Relaxed surfaces of TaMo2Ga2B4 (Immm)

Miller indices refer to the conventional cell with roughly a = 3.2 Å, b = 19.2 Å, c = 3.1 Å. A slab's termination, or an adsorbate's site, needn't be the most stable one. Unless it was free, the lattice is the bulk crystal's, which may come from another functional.

A (010) slab (8 B, 4 Ga, 4 Mo and 2 Ta atoms), relaxed in r2SCAN:
18
Lattice="3.1352 0 0 0 3.2216 0 0 0 32.7337" pbc="T T F"
Ga 1.568 0 7.376
Mo 0 1.611 9.02
B 1.568 0 9.734
B 0 0 10.657
Ta 1.568 1.611 11.564
B 0 0 12.478
B 1.568 0 13.38
Mo 0 1.611 14.153
Ga 1.568 0 15.696
Ga 0 1.611 17.037
Mo 1.568 0 18.581
B 0 1.611 19.353
B 1.568 1.611 20.255
Ta 0 0 21.17
B 1.568 1.611 22.077
B 0 1.611 23
Mo 1.568 0 23.713
Ga 0 1.611 25.358

A (010) slab (32 B, 16 Ga, 16 Mo and 8 Ta atoms), relaxed in r2SCAN with the first 40 atoms held:
72
Lattice="6.4431 0 0 -3.2216 6.2705 0 0 0 34.0672" pbc="T T F"
B 1.611 1.568 11.998
B 4.832 1.568 11.998
B -1.611 4.703 11.998
B 1.611 4.703 11.998
Ta 0 0 12.909
Ta 3.222 0 12.909
Ta 0 3.135 12.909
Ta 3.222 3.135 12.909
B 1.611 1.568 13.819
B 4.832 1.568 13.819
B -1.611 4.703 13.819
B 1.611 4.703 13.819
B 1.611 0 14.723
B 4.832 0 14.723
B -1.611 3.135 14.723
B 1.611 3.135 14.723
Mo 0 1.568 15.487
Mo 3.222 1.568 15.487
Mo 0 4.703 15.487
Mo 3.222 4.703 15.487
Ga 1.611 0 17.034
Ga 4.832 0 17.034
Ga -1.611 3.135 17.034
Ga 1.611 3.135 17.034
Ga 0 1.568 18.367
Ga 3.222 1.568 18.367
Ga 0 4.703 18.367
Ga 3.222 4.703 18.367
Mo 1.611 0 19.913
Mo 4.832 0 19.913
Mo -1.611 3.135 19.913
Mo 1.611 3.135 19.913
B 0 1.568 20.677
B 3.222 1.568 20.677
B 0 4.703 20.677
B 3.222 4.703 20.677
B 0 0 21.582
B 3.222 0 21.582
B 0 3.135 21.582
B 3.222 3.135 21.582
Ga 3.222 4.7 7.183
Ga 1.643 3.139 8.615
Ga 4.8 3.139 8.615
Ga -1.645 6.266 8.615
Ga 1.645 6.266 8.615
Mo 3.222 1.544 10.363
Mo 0 1.591 10.363
Mo 0 4.703 10.38
Mo 3.222 4.703 10.424
B 1.609 0.003 11.055
B 4.834 0.003 11.055
B 1.612 3.132 11.055
B 4.831 3.132 11.055
Ta 1.603 1.568 22.498
Ta 4.84 1.568 22.498
Ta -1.611 4.703 22.497
Ta 1.611 4.703 22.497
B 0 0.004 23.413
B 0 3.131 23.413
B 3.222 3.136 23.398
B 0 6.269 23.399
B 3.222 1.568 24.306
B 0 4.711 24.309
B 3.222 4.694 24.309
B 0 1.568 24.394
Mo 1.618 0.01 25.039
Mo 4.825 0.01 25.039
Mo 1.618 3.125 25.039
Mo 4.825 3.125 25.039
Ga 3.222 1.568 26.594
Ga 0 4.618 26.608
Ga 3.222 4.788 26.608
